Relaxed structures from a DFT study of Hf(OMe)4 adsorbed on bare monoclinic WO3(001)

They can include metastable forms and reference structures, such as a clean host or a free molecule. Learned potentials proposed many of the starting structures, and made any amorphous part.

A slab (C4H12HfO100W32), relaxed in r2SCAN+rVV10 with the first 64 atoms held:
149
Lattice="10.4162 0 0 -0.0416 10.4161 0 0 0 40" pbc="T T F"
O 4.424 1.112 5
O 9.318 1.441 5.007
O 9.612 6.32 5
O 4.089 6.649 5.007
W 4.149 1.048 6.661
W 9.277 1.123 6.662
O 8.126 4.812 6.746
O 2.88 4.854 6.699
W 4.048 6.331 6.662
W 9.336 6.256 6.661
O 2.897 10.02 6.746
O 8.067 10.062 6.699
O 2.665 2.281 6.782
O 5.561 5.127 6.781
O 7.852 7.489 6.782
O 0.332 10.335 6.781
O 7.856 2.3 7.171
O 0.109 2.528 7.24
O 5.28 2.561 7.194
O 0.368 5.108 7.168
O 2.628 7.508 7.171
O 5.297 7.737 7.24
O 0.051 7.769 7.194
O 5.555 10.316 7.168
W 1.564 3.659 7.407
W 6.673 3.763 7.408
W 6.751 8.867 7.407
W 1.444 8.971 7.408
O 9.296 0.739 8.964
O 3.805 1.02 8.976
O 4.067 5.947 8.964
O 8.992 6.228 8.976
O 1.916 3.687 9.095
O 6.723 4.072 9.104
O 7.103 8.895 9.095
O 1.494 9.28 9.104
W 4.215 0.994 10.665
W 9.344 1.102 10.664
O 0.459 2.131 10.727
O 5.624 2.179 10.667
O 8.207 2.538 10.728
O 0.05 4.708 10.725
W 9.402 6.202 10.665
W 4.115 6.31 10.664
O 5.646 7.339 10.727
O 0.395 7.387 10.667
O 2.978 7.746 10.728
O 5.237 9.916 10.725
O 3.039 2.491 11.233
O 5.211 4.751 11.222
O 2.626 5.152 11.223
O 8.226 7.699 11.233
O -0.018 9.959 11.222
O 7.813 10.36 11.223
W 1.601 3.622 11.293
W 6.707 3.693 11.293
O 7.883 5.107 11.284
W 6.788 8.83 11.293
W 1.478 8.902 11.293
O 2.654 10.315 11.284
O 4.554 1.029 12.857
O 9.432 1.367 12.868
O 9.741 6.237 12.857
O 4.203 6.575 12.868
O 6.755 3.232 12.973
O 1.179 3.596 12.98
O 1.516 8.451 12.973
O 6.365 8.799 12.987
O 3.054 4.7 14.51
O 5.75 5.076 14.533
W 4.237 6.093 14.535
W 9.328 6.209 14.543
O 7.892 7.328 14.535
O 8.242 9.925 14.513
W 9.473 0.901 14.562
W 4.122 1.004 14.568
O 2.699 2.133 14.565
O 8.34 4.662 14.581
O 3.091 9.871 14.606
O 0.517 10.285 14.614
O 7.965 2.084 15.145
O 5.305 2.501 15.102
W 6.835 3.51 15.124
O 0.483 5.135 15.121
O 2.741 7.268 15.113
O 0.062 7.707 15.098
W 6.709 8.826 15.107
O 5.668 10.314 15.125
O 0.121 2.445 15.173
W 1.515 3.628 15.159
O 5.324 7.627 15.189
W 1.61 8.7 15.164
O 3.817 1.013 16.717
O 4.233 5.614 16.674
O 9.004 6.198 16.718
O 9.482 0.516 16.758
O 1.945 3.598 16.844
O 6.871 4.034 16.8
O 7.258 8.758 16.782
O 1.667 9.047 16.866
O 5.749 2.138 18.218
O 5.295 9.814 18.159
O 8.436 2.475 18.263
W 4.259 1.097 18.437
W 4.262 5.905 18.375
W 9.358 6.273 18.409
W 9.537 0.763 18.503
O 5.73 7.15 18.508
O 0.537 1.993 18.638
O 0.098 4.695 18.639
O 0.489 7.228 18.577
O 3.208 7.503 18.644
W 6.607 8.751 18.799
W 7.067 3.462 18.883
O 3.12 2.409 19.003
O 5.387 4.639 19.039
O 2.766 5.024 18.998
O 8.313 7.66 18.985
O 0.146 9.783 18.971
O 2.841 10.183 19.036
O 7.791 10.369 18.952
W 1.5 3.571 19.102
O 8.046 5.044 19.146
W 1.804 8.679 19.1
O 5.052 0.862 20.374
O 7.022 2.76 20.465
O 6.267 8.979 20.5
O 9.208 1.165 20.564
O 1.337 3.575 20.786
O 1.722 8.404 20.773
H 0.811 1.167 21.038
Hf 7.247 0.504 21.152
C 4.121 0.57 21.432
H 3.263 1.243 21.362
H 3.733 9.954 21.369
C 10.261 1.183 21.54
H 7.9 7.542 21.839
H 9.593 8.1 21.874
H 10.186 2.09 22.14
O 8.174 9.565 22.11
H 10.163 0.302 22.172
C 8.596 8.251 22.306
H 4.612 0.725 22.392
H 6.095 3.344 22.666
O 6.801 1.407 22.784
C 6.318 2.564 23.402
H 8.648 8.029 23.377
H 5.403 2.34 23.961
H 7.06 2.948 24.108

A slab (C4H12HfO100W32), relaxed in r2SCAN+rVV10 with the first 64 atoms held:
149
Lattice="10.4162 0 0 -0.0416 10.4161 0 0 0 40" pbc="T T F"
O 4.424 1.112 5
O 9.318 1.441 5.007
O 9.612 6.32 5
O 4.089 6.649 5.007
W 4.149 1.048 6.661
W 9.277 1.123 6.662
O 8.126 4.812 6.746
O 2.88 4.854 6.699
W 4.048 6.331 6.662
W 9.336 6.256 6.661
O 2.897 10.02 6.746
O 8.067 10.062 6.699
O 2.665 2.281 6.782
O 5.561 5.127 6.781
O 7.852 7.489 6.782
O 0.332 10.335 6.781
O 7.856 2.3 7.171
O 0.109 2.528 7.24
O 5.28 2.561 7.194
O 0.368 5.108 7.168
O 2.628 7.508 7.171
O 5.297 7.737 7.24
O 0.051 7.769 7.194
O 5.555 10.316 7.168
W 1.564 3.659 7.407
W 6.673 3.763 7.408
W 6.751 8.867 7.407
W 1.444 8.971 7.408
O 9.296 0.739 8.964
O 3.805 1.02 8.976
O 4.067 5.947 8.964
O 8.992 6.228 8.976
O 1.916 3.687 9.095
O 6.723 4.072 9.104
O 7.103 8.895 9.095
O 1.494 9.28 9.104
W 4.215 0.994 10.665
W 9.344 1.102 10.664
O 0.459 2.131 10.727
O 5.624 2.179 10.667
O 8.207 2.538 10.728
O 0.05 4.708 10.725
W 9.402 6.202 10.665
W 4.115 6.31 10.664
O 5.646 7.339 10.727
O 0.395 7.387 10.667
O 2.978 7.746 10.728
O 5.237 9.916 10.725
O 3.039 2.491 11.233
O 5.211 4.751 11.222
O 2.626 5.152 11.223
O 8.226 7.699 11.233
O -0.018 9.959 11.222
O 7.813 10.36 11.223
W 1.601 3.622 11.293
W 6.707 3.693 11.293
O 7.883 5.107 11.284
W 6.788 8.83 11.293
W 1.478 8.902 11.293
O 2.654 10.315 11.284
O 4.554 1.029 12.857
O 9.432 1.367 12.868
O 9.741 6.237 12.857
O 4.203 6.575 12.868
O 6.746 3.238 12.972
O 1.182 3.592 12.987
O 1.526 8.441 12.973
O 6.371 8.804 12.982
W 9.471 0.889 14.537
W 4.141 1 14.543
O 2.705 2.12 14.54
O 3.059 4.715 14.521
O 8.247 9.909 14.519
O 0.524 10.286 14.535
O 8.324 4.659 14.601
O 5.751 5.077 14.601
W 4.251 6.108 14.562
W 9.311 6.208 14.568
O 7.889 7.34 14.573
O 3.112 9.869 14.58
O 7.969 2.058 15.115
O 5.29 2.5 15.099
W 1.525 3.619 15.114
O 0.486 5.109 15.126
O 2.737 7.292 15.142
O 0.076 7.71 15.099
W 1.607 8.714 15.119
O 5.672 10.345 15.118
O 0.135 2.424 15.182
W 6.84 3.49 15.159
O 5.312 7.654 15.171
W 6.705 8.838 15.162
O 9.477 0.425 16.685
O 3.819 0.985 16.716
O 4.265 5.726 16.744
O 9.016 6.213 16.719
O 2.055 3.541 16.793
O 7.13 8.816 16.848
O 1.642 9.235 16.8
O 6.897 3.852 16.857
O 0.105 4.595 18.199
O 0.532 7.33 18.23
O 3.222 7.691 18.25
W 9.497 0.701 18.388
W 4.185 1.069 18.404
W 9.452 6.304 18.441
O 5.727 2.029 18.545
W 4.309 5.972 18.491
O 0.543 1.946 18.587
O 8.438 2.303 18.624
O 5.73 7.208 18.631
O 5.293 9.913 18.657
W 1.438 3.55 18.831
O 2.608 5.174 18.922
W 1.851 8.682 18.866
O 3.14 2.453 18.988
O 5.374 4.578 18.962
O 8.065 4.984 19.031
O 8.315 7.625 18.996
O 0.164 9.834 19.027
O 7.963 10.236 19.017
W 7.037 3.476 19.086
W 6.693 8.774 19.109
O 2.819 10.257 19.134
O 10.211 6.08 20.399
O 1.152 3.819 20.535
O 1.821 7.974 20.45
O 3.989 6.352 20.564
O 6.955 3.187 20.756
O 6.519 8.754 20.792
H 6.007 6.471 21.024
Hf 1.984 5.81 21.166
H 9.006 4.646 21.328
C 9.283 5.696 21.429
H 8.384 6.313 21.364
C 5.069 6.189 21.497
H 5.115 5.146 21.809
O 2.863 4.594 22.369
H 9.749 5.85 22.403
H 4.903 6.834 22.361
H -0.033 8.189 22.395
O 1.424 6.757 22.762
C 0.78 7.96 23.094
H 1.489 8.793 23.069
C 3.101 4.382 23.729
H 4.176 4.423 23.94
H 2.733 3.395 24.028
H 0.365 7.886 24.103
H 2.594 5.148 24.326

A slab (C4H12HfO100W32), relaxed in r2SCAN+rVV10 with the first 64 atoms held:
149
Lattice="10.4162 0 0 -0.0416 10.4161 0 0 0 40" pbc="T T F"
O 4.424 1.112 5
O 9.318 1.441 5.007
O 9.612 6.32 5
O 4.089 6.649 5.007
W 4.149 1.048 6.661
W 9.277 1.123 6.662
O 8.126 4.812 6.746
O 2.88 4.854 6.699
W 4.048 6.331 6.662
W 9.336 6.256 6.661
O 2.897 10.02 6.746
O 8.067 10.062 6.699
O 2.665 2.281 6.782
O 5.561 5.127 6.781
O 7.852 7.489 6.782
O 0.332 10.335 6.781
O 7.856 2.3 7.171
O 0.109 2.528 7.24
O 5.28 2.561 7.194
O 0.368 5.108 7.168
O 2.628 7.508 7.171
O 5.297 7.737 7.24
O 0.051 7.769 7.194
O 5.555 10.316 7.168
W 1.564 3.659 7.407
W 6.673 3.763 7.408
W 6.751 8.867 7.407
W 1.444 8.971 7.408
O 9.296 0.739 8.964
O 3.805 1.02 8.976
O 4.067 5.947 8.964
O 8.992 6.228 8.976
O 1.916 3.687 9.095
O 6.723 4.072 9.104
O 7.103 8.895 9.095
O 1.494 9.28 9.104
W 4.215 0.994 10.665
W 9.344 1.102 10.664
O 0.459 2.131 10.727
O 5.624 2.179 10.667
O 8.207 2.538 10.728
O 0.05 4.708 10.725
W 9.402 6.202 10.665
W 4.115 6.31 10.664
O 5.646 7.339 10.727
O 0.395 7.387 10.667
O 2.978 7.746 10.728
O 5.237 9.916 10.725
O 3.039 2.491 11.233
O 5.211 4.751 11.222
O 2.626 5.152 11.223
O 8.226 7.699 11.233
O -0.018 9.959 11.222
O 7.813 10.36 11.223
W 1.601 3.622 11.293
W 6.707 3.693 11.293
O 7.883 5.107 11.284
W 6.788 8.83 11.293
W 1.478 8.902 11.293
O 2.654 10.315 11.284
O 4.554 1.029 12.857
O 9.432 1.367 12.868
O 9.741 6.237 12.857
O 4.203 6.575 12.868
O 6.735 3.236 12.972
O 1.196 3.585 12.99
O 1.514 8.45 12.977
O 6.378 8.796 12.983
W 9.458 0.899 14.54
W 4.148 0.978 14.545
O 3.065 4.712 14.528
O 8.255 9.907 14.514
O 2.712 2.105 14.568
O 8.324 4.649 14.581
O 5.75 5.083 14.591
W 4.243 6.112 14.563
W 9.315 6.187 14.566
O 7.896 7.33 14.58
O 3.107 9.858 14.573
O 0.517 10.295 14.565
O 7.959 2.069 15.106
O 5.283 2.494 15.109
W 1.535 3.607 15.13
O 0.5 5.107 15.123
O 2.731 7.299 15.136
O 0.073 7.707 15.106
W 1.59 8.716 15.127
O 5.69 10.337 15.101
O 0.133 2.434 15.18
W 6.817 3.497 15.151
O 5.319 7.654 15.181
W 6.722 8.825 15.164
O 9.423 0.506 16.685
O 3.872 0.887 16.717
O 4.248 5.756 16.74
O 9.031 6.149 16.702
O 2.062 3.516 16.807
O 6.864 3.889 16.844
O 7.172 8.821 16.846
O 1.62 9.226 16.818
O 0.152 4.548 18.216
O 0.514 7.307 18.238
O 3.137 7.685 18.269
W 4.299 0.896 18.392
W 9.416 0.898 18.366
W 9.57 6.08 18.393
W 4.22 6.21 18.448
O 5.692 2.066 18.521
O 8.358 2.361 18.53
O 0.548 1.951 18.584
O 5.744 7.244 18.59
O 5.362 9.879 18.625
W 1.661 3.463 18.912
O 2.603 5.137 18.94
W 1.634 8.797 18.903
O 5.314 4.667 19.005
O 8.051 4.998 19.022
O 8.374 7.563 19.023
O 3.162 2.369 19.055
W 6.831 3.62 19.081
W 6.93 8.679 19.127
O 0.128 9.879 19.061
O 2.818 10.229 19.122
O 8 10.261 19.062
O 10.244 6.013 20.431
O 1.738 8.022 20.452
O 1.197 3.738 20.565
O 3.946 6.427 20.562
O 6.887 3.218 20.731
O 6.619 8.689 20.791
H 5.963 6.486 21.035
Hf 1.95 5.85 21.177
H 9.048 4.551 21.327
C 9.307 5.604 21.444
H 8.401 6.208 21.367
C 5.022 6.175 21.48
H 5.06 5.113 21.719
O 2.816 4.628 22.383
H 9.751 5.757 22.429
H 4.856 6.754 22.39
H 10.315 8.176 22.398
O 1.412 6.806 22.771
C 0.722 7.985 23.097
H 1.397 8.845 23.067
C 3.089 4.436 23.739
H 4.169 4.484 23.922
H 2.733 3.452 24.06
H 0.311 7.9 24.107
H 2.594 5.209 24.338
